Relaxed structures: Fm-3m Au(111) on Pnma NiGe(101)

11 cells of Au(111) on 3 of NiGe(101), with [2-31] along [10-1]; the film is strained by +3.5% and −3.2% in the plane and −0.2% along its normal. The learned potential PET-MAD placed the film on the substrate, for up to three pairs of terminations. DFT then relaxed up to 6 Å on each side of the interface, with the rest of the substrate held and the rest of the film rigid, and the same atoms of each slab alone.

The interface (Au55Ge36Ni36), relaxed in r2SCAN+rVV10:
127
Lattice="0 7.8502 0 -10.2771 0 0 0 0 35.84" pbc="T T F"
Ge -9.422 4.12 6.818
Ge -5.997 4.12 6.818
Ge -2.571 4.12 6.818
Ge -9.418 0.811 7.407
Ge -5.993 0.811 7.407
Ge -2.567 0.811 7.407
Ni -7.706 2.486 7.563
Ni -4.28 2.486 7.563
Ni -0.855 2.486 7.563
Ni -9.421 6.335 7.734
Ni -5.995 6.335 7.734
Ni -2.569 6.335 7.734
Ni -7.708 0.154 9.019
Ni -4.282 0.154 9.019
Ni -0.856 0.154 9.019
Ni -9.422 3.997 9.157
Ni -5.996 3.997 9.157
Ni -2.57 3.997 9.157
Ge -7.709 5.662 9.158
Ge -4.283 5.662 9.158
Ge -0.857 5.662 9.158
Ge -7.709 2.457 9.857
Ge -4.283 2.457 9.857
Ge -0.858 2.457 9.857
Ge -9.42 0.367 10.672
Ge -5.994 0.367 10.672
Ge -2.568 0.367 10.672
Ge -9.418 5.027 11.366
Ge -5.993 5.027 11.366
Ge -2.567 5.027 11.366
Ni -7.705 6.677 11.442
Ni -4.279 6.677 11.442
Ni -0.853 6.677 11.442
Ni -9.421 2.706 11.504
Ni -5.995 2.706 11.504
Ni -2.569 2.706 11.504
Ni -9.415 0.424 12.995
Ni -5.993 0.427 12.996
Ni -2.573 0.43 12.989
Ni -7.705 4.394 12.956
Ni -4.278 4.388 12.954
Ni -0.86 4.393 12.967
Ge -7.702 2.077 13.095
Ge -4.288 2.077 13.101
Ge -0.855 2.071 13.077
Ge -7.705 6.74 13.765
Ge -4.284 6.734 13.757
Ge -0.862 6.742 13.764
Ge -9.412 4.661 14.568
Ge -5.988 4.657 14.564
Ge -2.582 4.653 14.586
Ge -9.393 1.443 15.278
Ge -6.003 1.433 15.315
Ge -2.561 1.458 15.264
Ni -7.69 3.099 15.325
Ni -4.293 3.1 15.329
Ni -0.846 3.098 15.283
Ni -9.422 6.97 15.415
Ni -5.986 6.983 15.417
Ni -2.588 6.99 15.409
Ni -4.236 0.833 16.781
Ni -0.843 0.888 16.758
Ni -7.725 0.888 16.857
Ni -5.952 4.715 16.854
Ni -2.667 4.679 16.889
Ni -9.417 4.751 16.851
Ge -7.66 6.374 17.003
Ge -4.291 6.399 17.021
Ge -0.935 6.359 16.983
Ge -4.408 3.019 17.649
Ge -7.729 3.234 17.635
Ge -0.86 3.225 17.56
Au -9.504 7.61 18.555
Au -2.38 0.567 18.844
Au -5.012 1.018 19.337
Au -2.733 3.551 19.423
Au -7.695 1.589 19.538
Au -5.97 3.997 19.468
Au -9.023 4.585 19.482
Au -1.214 5.929 19.525
Au -4.087 6.154 19.517
Au -6.985 6.67 19.485
Au -0.225 2.129 19.663
Au -3.276 1.542 21.668
Au -8.042 0.067 21.846
Au -6.084 2.234 21.812
Au -4.257 4.352 21.794
Au -7.092 5.074 21.845
Au -9.886 5.811 21.839
Au -5.25 7.284 21.829
Au -0.547 0.694 21.894
Au -8.913 2.914 21.857
Au -1.421 3.676 21.852
Au -2.486 6.556 21.886
Au -6.375 0.566 24.183
Au -9.178 1.28 24.183
Au -1.703 1.994 24.183
Au -4.506 2.707 24.183
Au -7.309 3.421 24.183
Au -10.112 4.135 24.183
Au -2.638 4.848 24.183
Au -5.441 5.562 24.183
Au -8.243 6.275 24.183
Au -0.769 6.989 24.183
Au -3.572 7.703 24.183
Au -2 0.332 26.547
Au -4.802 1.045 26.547
Au -7.605 1.759 26.547
Au -0.131 2.473 26.547
Au -2.934 3.186 26.547
Au -5.737 3.9 26.547
Au -8.54 4.614 26.547
Au -1.065 5.327 26.547
Au -3.868 6.041 26.547
Au -6.671 6.755 26.547
Au -9.474 7.468 26.547
Au -7.898 0.094 28.968
Au -0.423 0.808 28.968
Au -3.226 1.521 28.968
Au -6.029 2.235 28.968
Au -8.832 2.949 28.968
Au -1.358 3.662 28.968
Au -4.161 4.376 28.968
Au -6.963 5.09 28.968
Au -9.766 5.803 28.968
Au -2.292 6.517 28.968
Au -5.095 7.231 28.968

The strained slab of Fm-3m Au(111) alone (Au55), relaxed in r2SCAN+rVV10:
55
Lattice="0 7.8502 0 -10.2771 0 0 0 0 23.04" pbc="T T F"
Au -2.171 0.322 6.789
Au -4.976 1.036 6.789
Au -7.778 1.75 6.788
Au -0.303 2.463 6.788
Au -3.106 3.176 6.789
Au -5.909 3.891 6.788
Au -8.712 4.603 6.787
Au -1.237 5.317 6.788
Au -4.039 6.031 6.789
Au -6.842 6.742 6.789
Au -9.644 7.458 6.789
Au -8.019 0.078 9.179
Au -0.545 0.791 9.179
Au -3.348 1.505 9.18
Au -6.151 2.219 9.18
Au -8.954 2.932 9.18
Au -1.48 3.646 9.18
Au -4.283 4.359 9.179
Au -7.086 5.073 9.18
Au -9.888 5.786 9.179
Au -2.413 6.5 9.18
Au -5.216 7.214 9.18
Au -6.417 0.537 11.524
Au -9.22 1.25 11.524
Au -1.745 1.964 11.524
Au -4.548 2.678 11.524
Au -7.351 3.391 11.524
Au -10.154 4.105 11.524
Au -2.679 4.819 11.524
Au -5.482 5.532 11.524
Au -8.285 6.246 11.524
Au -0.811 6.96 11.524
Au -3.614 7.673 11.524
Au -2.041 0.302 13.888
Au -4.844 1.016 13.888
Au -7.647 1.73 13.888
Au -0.173 2.443 13.888
Au -2.976 3.157 13.888
Au -5.779 3.87 13.888
Au -8.581 4.584 13.888
Au -1.107 5.298 13.888
Au -3.91 6.011 13.888
Au -6.713 6.725 13.888
Au -9.516 7.439 13.888
Au -7.94 0.065 16.309
Au -0.465 0.778 16.309
Au -3.268 1.492 16.309
Au -6.071 2.206 16.309
Au -8.874 2.919 16.309
Au -1.4 3.633 16.309
Au -4.202 4.346 16.309
Au -7.005 5.06 16.309
Au -9.808 5.774 16.309
Au -2.334 6.487 16.309
Au -5.137 7.201 16.309
